Relaxed crystal structures

Sc6SiS5 (C2/m), relaxed in r2SCAN:
{"group": "C2/m", "cell": {"a": 6.442, "b": 11.165, "c": 6.446, "beta": 109.47}, "sites": [["Sc", "4i", 0.2467, 0, 0.7549], ["Sc", "8j", 0.2464, 0.1638, 0.247], ["Si", "2a", 0, 0, 0], ["S", "2d", 0, 0.5, 0.5], ["S", "4g", 0, 0.3332, 0], ["S", "4h", 0, 0.1681, 0.5]]}

Hf2Si3S (Cmcm), relaxed in r2SCAN:
{"group": "Cmcm", "cell": {"a": 3.589, "b": 30.606, "c": 3.594}, "sites": [["Hf", "4c", 0, 0.0511, 0.25], ["Hf", "4c", 0, 0.3097, 0.25], ["Si", "4c", 0, 0.4747, 0.25], ["Si", "4c", 0, 0.6205, 0.25], ["Si", "4c", 0, 0.8794, 0.25], ["S", "4c", 0, 0.2188, 0.25]]}

Hf3Si2S (Pmmn), relaxed in r2SCAN:
{"group": "Pmmn", "origin": 2, "cell": {"a": 3.635, "b": 3.708, "c": 15.132}, "sites": [["Hf", "2a", 0.25, 0.25, 0.067], ["Hf", "2b", 0.25, 0.75, 0.2556], ["Hf", "2b", 0.25, 0.75, 0.6103], ["Si", "2a", 0.25, 0.25, 0.8879], ["Si", "2b", 0.25, 0.75, 0.7866], ["S", "2b", 0.25, 0.75, 0.4271]]}

Hf3Ta2Si6S (Pmmn), relaxed in r2SCAN:
{"group": "Pmmn", "origin": 2, "cell": {"a": 3.589, "b": 3.647, "c": 29.291}, "sites": [["Hf", "2a", 0.25, 0.25, 0.0348], ["Hf", "2b", 0.25, 0.75, 0.8003], ["Hf", "2a", 0.25, 0.25, 0.4378], ["Ta", "2b", 0.25, 0.75, 0.1312], ["Ta", "2a", 0.25, 0.25, 0.7025], ["Si", "2a", 0.25, 0.25, 0.9421], ["Si", "2b", 0.25, 0.75, 0.8905], ["Si", "2b", 0.25, 0.75, 0.2206], ["Si", "2a", 0.25, 0.25, 0.2741], ["Si", "2b", 0.25, 0.75, 0.3662], ["Si", "2b", 0.25, 0.75, 0.6342], ["S", "2a", 0.25, 0.25, 0.5326]]}

Hf8Si5P4S (Cmcm), relaxed in r2SCAN:
{"group": "Cmcm", "cell": {"a": 3.656, "b": 92.719, "c": 3.66}, "sites": [["Hf", "4c", 0, 0.0151, 0.25], ["Hf", "4c", 0, 0.4616, 0.25], ["Hf", "4c", 0, 0.0711, 0.25], ["Hf", "4c", 0, 0.403, 0.25], ["Hf", "4c", 0, 0.1294, 0.25], ["Hf", "4c", 0, 0.347, 0.25], ["Hf", "4c", 0, 0.6849, 0.25], ["Hf", "4c", 0, 0.7694, 0.25], ["Si", "4c", 0, 0.4912, 0.25], ["Si", "4c", 0, 0.159, 0.25], ["Si", "4c", 0, 0.8238, 0.25], ["Si", "4c", 0, 0.2077, 0.25], ["Si", "4c", 0, 0.2925, 0.25], ["P", "4c", 0, 0.0428, 0.25], ["P", "4c", 0, 0.4314, 0.25], ["P", "4c", 0, 0.0994, 0.25], ["P", "4c", 0, 0.3748, 0.25], ["S", "4c", 0, 0.7398, 0.25]]}

Zr3Si2S (Pmmn), relaxed in r2SCAN:
{"group": "Pmmn", "origin": 2, "cell": {"a": 3.716, "b": 3.743, "c": 15.297}, "sites": [["Zr", "2a", 0.25, 0.25, 0.0678], ["Zr", "2b", 0.25, 0.75, 0.2559], ["Zr", "2b", 0.25, 0.75, 0.6072], ["Si", "2a", 0.25, 0.25, 0.8872], ["Si", "2b", 0.25, 0.75, 0.786], ["S", "2b", 0.25, 0.75, 0.4252]]}

Hf3Si2C (Cmmm), relaxed in r2SCAN:
{"group": "Cmmm", "cell": {"a": 3.595, "b": 14.483, "c": 3.613}, "sites": [["C", "2a", 0, 0, 0], ["Hf", "2c", 0.5, 0, 0.5], ["Hf", "4i", 0, 0.1481, 0], ["Si", "4j", 0, 0.3071, 0.5]]}

Hf6Zr2Si7S3 (Cmcm), relaxed in r2SCAN:
{"group": "Cmcm", "cell": {"a": 3.636, "b": 92.403, "c": 3.671}, "sites": [["Hf", "4c", 0, 0.0157, 0.25], ["Hf", "4c", 0, 0.4624, 0.25], ["Hf", "4c", 0, 0.5691, 0.25], ["Hf", "4c", 0, 0.9091, 0.25], ["Hf", "4c", 0, 0.122, 0.25], ["Hf", "4c", 0, 0.2694, 0.25], ["Zr", "4c", 0, 0.3552, 0.25], ["Zr", "4c", 0, 0.1846, 0.25], ["Si", "4c", 0, 0.4917, 0.25], ["Si", "4c", 0, 0.045, 0.25], ["Si", "4c", 0, 0.9383, 0.25], ["Si", "4c", 0, 0.5984, 0.25], ["Si", "4c", 0, 0.3847, 0.25], ["Si", "4c", 0, 0.7925, 0.25], ["Si", "4c", 0, 0.7076, 0.25], ["S", "4c", 0, 0.15, 0.25], ["S", "4c", 0, 0.3255, 0.25], ["S", "4c", 0, 0.2397, 0.25]]}

Th2Si3S (Cmcm), relaxed in LDA:
{"group": "Cmcm", "cell": {"a": 3.859, "b": 34.211, "c": 3.829}, "sites": [["Th", "4c", 0, 0.0552, 0.25], ["Th", "4c", 0, 0.3037, 0.25], ["Si", "4c", 0, 0.4803, 0.25], ["Si", "4c", 0, 0.6256, 0.25], ["Si", "4c", 0, 0.8741, 0.25], ["S", "4c", 0, 0.2177, 0.25]]}

Hf2ZrSi2Se (Pmmn), relaxed in LDA:
{"group": "Pmmn", "origin": 2, "cell": {"a": 3.615, "b": 3.698, "c": 15.491}, "sites": [["Hf", "2a", 0.25, 0.25, 0.0647], ["Hf", "2b", 0.25, 0.75, 0.2467], ["Zr", "2b", 0.25, 0.75, 0.6242], ["Si", "2a", 0.25, 0.25, 0.8927], ["Si", "2b", 0.25, 0.75, 0.7951], ["Se", "2b", 0.25, 0.75, 0.4276]]}

Hf2ZrSi2Se (Pmmn), relaxed in r2SCAN:
{"group": "Pmmn", "origin": 2, "cell": {"a": 3.669, "b": 3.747, "c": 15.851}, "sites": [["Hf", "2a", 0.25, 0.25, 0.0641], ["Hf", "2b", 0.25, 0.75, 0.2436], ["Zr", "2b", 0.25, 0.75, 0.6292], ["Si", "2a", 0.25, 0.25, 0.8935], ["Si", "2b", 0.25, 0.75, 0.7981], ["Se", "2b", 0.25, 0.75, 0.4235]]}

Hf3Zr3Si3P2Se (Cmcm), relaxed in r2SCAN:
{"group": "Cmcm", "cell": {"a": 3.685, "b": 63.319, "c": 3.731}, "sites": [["Hf", "4c", 0, 0.0221, 0.25], ["Hf", "4c", 0, 0.359, 0.25], ["Hf", "4c", 0, 0.6856, 0.25], ["Zr", "4c", 0, 0.4432, 0.25], ["Zr", "4c", 0, 0.1066, 0.25], ["Zr", "4c", 0, 0.7827, 0.25], ["Si", "4c", 0, 0.4869, 0.25], ["Si", "4c", 0, 0.1501, 0.25], ["Si", "4c", 0, 0.8251, 0.25], ["P", "4c", 0, 0.063, 0.25], ["P", "4c", 0, 0.4, 0.25], ["Se", "4c", 0, 0.7305, 0.25]]}

Zr12Si8SeS3 (P-1), relaxed in LDA:
{"group": "P-1", "cell": {"a": 7.343, "b": 7.393, "c": 15.127, "alpha": 90, "beta": 89.99, "gamma": 89.99}, "sites": [["Zr", "2i", 0.1253, 0.125, 0.0678], ["Zr", "2i", 0.6246, 0.1249, 0.0674], ["Zr", "2i", 0.1251, 0.6251, 0.0676], ["Zr", "2i", 0.6248, 0.6253, 0.0672], ["Zr", "2i", 0.1248, 0.375, 0.2543], ["Zr", "2i", 0.625, 0.375, 0.256], ["Zr", "2i", 0.1249, 0.8751, 0.2563], ["Zr", "2i", 0.625, 0.8751, 0.2568], ["Zr", "2i", 0.386, 0.1126, 0.3946], ["Zr", "2i", 0.8638, 0.1141, 0.3949], ["Zr", "2i", 0.3848, 0.6372, 0.3949], ["Zr", "2i", 0.8652, 0.6357, 0.3903], ["Si", "2i", 0.1251, 0.1245, 0.8882], ["Si", "2i", 0.6251, 0.1251, 0.8877], ["Si", "2i", 0.1254, 0.6254, 0.8881], ["Si", "2i", 0.6248, 0.6249, 0.8877], ["Si", "2i", 0.1252, 0.3748, 0.7868], ["Si", "2i", 0.6249, 0.3747, 0.785], ["Si", "2i", 0.1252, 0.8751, 0.785], ["Si", "2i", 0.6249, 0.8751, 0.785], ["Se", "2i", 0.1249, 0.3753, 0.4276], ["S", "2i", 0.6246, 0.3759, 0.4245], ["S", "2i", 0.124, 0.875, 0.4246], ["S", "2i", 0.6262, 0.8736, 0.427]]}

Zr12Si8SeS3 (P-1), relaxed in r2SCAN:
{"group": "P-1", "cell": {"a": 7.454, "b": 7.503, "c": 15.398, "alpha": 90.01, "beta": 90, "gamma": 90}, "sites": [["Zr", "2i", 0.1252, 0.125, 0.0675], ["Zr", "2i", 0.6247, 0.1249, 0.0673], ["Zr", "2i", 0.125, 0.6251, 0.0674], ["Zr", "2i", 0.6249, 0.6252, 0.0671], ["Zr", "2i", 0.125, 0.375, 0.2528], ["Zr", "2i", 0.6249, 0.375, 0.2542], ["Zr", "2i", 0.1251, 0.8751, 0.2545], ["Zr", "2i", 0.6248, 0.8751, 0.2549], ["Zr", "2i", 0.385, 0.1142, 0.3901], ["Zr", "2i", 0.8651, 0.1144, 0.3907], ["Zr", "2i", 0.3847, 0.636, 0.3908], ["Zr", "2i", 0.8655, 0.6357, 0.3877], ["Si", "2i", 0.125, 0.1247, 0.888], ["Si", "2i", 0.6251, 0.1251, 0.8877], ["Si", "2i", 0.1253, 0.6252, 0.888], ["Si", "2i", 0.6248, 0.6249, 0.8877], ["Si", "2i", 0.1251, 0.3749, 0.7883], ["Si", "2i", 0.6249, 0.3749, 0.7871], ["Si", "2i", 0.1251, 0.8751, 0.7871], ["Si", "2i", 0.625, 0.875, 0.7873], ["Se", "2i", 0.1251, 0.3751, 0.4269], ["S", "2i", 0.6248, 0.3752, 0.4235], ["S", "2i", 0.1251, 0.8752, 0.4237], ["S", "2i", 0.6253, 0.8747, 0.4262]]}

Zr12Si8SeS3 (Pmm2), relaxed in r2SCAN:
{"group": "Pmm2", "cell": {"a": 3.717, "b": 3.75, "c": 30.901}, "sites": [["S", "1c", 0.5, 0, 0.0371], ["Zr", "1b", 0, 0.5, 0.0554], ["Zr", "1c", 0.5, 0, 0.1223], ["Si", "1b", 0, 0.5, 0.1435], ["Si", "1a", 0, 0, 0.1932], ["Zr", "1d", 0.5, 0.5, 0.2156], ["Zr", "1a", 0, 0, 0.2827], ["Si", "1d", 0.5, 0.5, 0.3051], ["Si", "1c", 0.5, 0, 0.355], ["Zr", "1b", 0, 0.5, 0.3759], ["Zr", "1c", 0.5, 0, 0.4436], ["S", "1b", 0, 0.5, 0.4598], ["S", "1c", 0.5, 0, 0.5337], ["Zr", "1b", 0, 0.5, 0.5499], ["Zr", "1c", 0.5, 0, 0.6176], ["Si", "1b", 0, 0.5, 0.6384], ["Si", "1a", 0, 0, 0.6883], ["Zr", "1d", 0.5, 0.5, 0.7107], ["Zr", "1a", 0, 0, 0.7779], ["Si", "1d", 0.5, 0.5, 0.8001], ["Si", "1c", 0.5, 0, 0.8495], ["Zr", "1b", 0, 0.5, 0.8711], ["Zr", "1c", 0.5, 0, 0.9376], ["Se", "1b", 0, 0.5, 0.9613]]}

Zr12Si8SeS3 (Pmmn), relaxed in r2SCAN:
{"group": "Pmmn", "origin": 2, "cell": {"a": 3.717, "b": 3.749, "c": 61.8}, "sites": [["S", "2b", 0.25, 0.75, 0.9815], ["Zr", "2b", 0.25, 0.75, 0.0265], ["Zr", "2b", 0.25, 0.75, 0.9396], ["Si", "2b", 0.25, 0.75, 0.0708], ["Si", "2a", 0.25, 0.25, 0.0958], ["Zr", "2a", 0.25, 0.25, 0.8931], ["Zr", "2a", 0.25, 0.25, 0.1406], ["Si", "2a", 0.25, 0.25, 0.8483], ["Si", "2b", 0.25, 0.75, 0.8233], ["Zr", "2b", 0.25, 0.75, 0.1871], ["Zr", "2b", 0.25, 0.75, 0.779], ["S", "2b", 0.25, 0.75, 0.229], ["S", "2b", 0.25, 0.75, 0.734], ["Zr", "2b", 0.25, 0.75, 0.274], ["Zr", "2b", 0.25, 0.75, 0.6921], ["Si", "2b", 0.25, 0.75, 0.3183], ["Si", "2a", 0.25, 0.25, 0.3433], ["Zr", "2a", 0.25, 0.25, 0.6455], ["Zr", "2a", 0.25, 0.25, 0.3881], ["Si", "2a", 0.25, 0.25, 0.6008], ["Si", "2b", 0.25, 0.75, 0.5762], ["Zr", "2b", 0.25, 0.75, 0.4348], ["Zr", "2b", 0.25, 0.75, 0.5322], ["Se", "2b", 0.25, 0.75, 0.4808]]}

Zr3Si2S (Pmmn), relaxed in r2SCAN:
{"group": "Pmmn", "origin": 2, "cell": {"a": 3.714, "b": 3.73, "c": 30.739}, "sites": [["Zr", "2a", 0.25, 0.25, 0.0337], ["Si", "2a", 0.25, 0.25, 0.9438], ["Si", "2b", 0.25, 0.75, 0.8938], ["Zr", "2b", 0.25, 0.75, 0.1286], ["Zr", "2b", 0.25, 0.75, 0.8038], ["Si", "2b", 0.25, 0.75, 0.2186], ["Si", "2a", 0.25, 0.25, 0.269], ["Zr", "2a", 0.25, 0.25, 0.7101], ["Zr", "2a", 0.25, 0.25, 0.358], ["S", "2a", 0.25, 0.25, 0.6255], ["S", "2a", 0.25, 0.25, 0.4486], ["Zr", "2a", 0.25, 0.25, 0.5341]]}

Zr12Si8SeS3 (P21/m), relaxed in r2SCAN:
{"group": "P2_1/m", "cell": {"a": 7.447, "b": 3.751, "c": 30.82, "beta": 90}, "sites": [["Zr", "2e", 0.3746, 0.25, 0.9468], ["Zr", "2e", 0.8754, 0.25, 0.9468], ["Zr", "2e", 0.3749, 0.25, 0.1211], ["Zr", "2e", 0.875, 0.25, 0.1211], ["Zr", "2e", 0.125, 0.25, 0.7855], ["Zr", "2e", 0.625, 0.25, 0.7855], ["Zr", "2e", 0.1252, 0.25, 0.2818], ["Zr", "2e", 0.6249, 0.25, 0.2817], ["Zr", "2e", 0.375, 0.25, 0.6247], ["Zr", "2e", 0.8748, 0.25, 0.6252], ["Zr", "2e", 0.3901, 0.25, 0.443], ["Zr", "2e", 0.86, 0.25, 0.4422], ["Si", "2e", 0.3751, 0.25, 0.8581], ["Si", "2e", 0.875, 0.25, 0.858], ["Si", "2e", 0.125, 0.25, 0.1921], ["Si", "2e", 0.625, 0.25, 0.192], ["Si", "2e", 0.1251, 0.25, 0.6959], ["Si", "2e", 0.6249, 0.25, 0.6958], ["Si", "2e", 0.3752, 0.25, 0.3543], ["Si", "2e", 0.8751, 0.25, 0.354], ["Se", "2e", 0.8743, 0.25, 0.537], ["S", "2e", 0.3752, 0.25, 0.5387], ["S", "2e", 0.375, 0.25, 0.0371], ["S", "2e", 0.875, 0.25, 0.037]]}
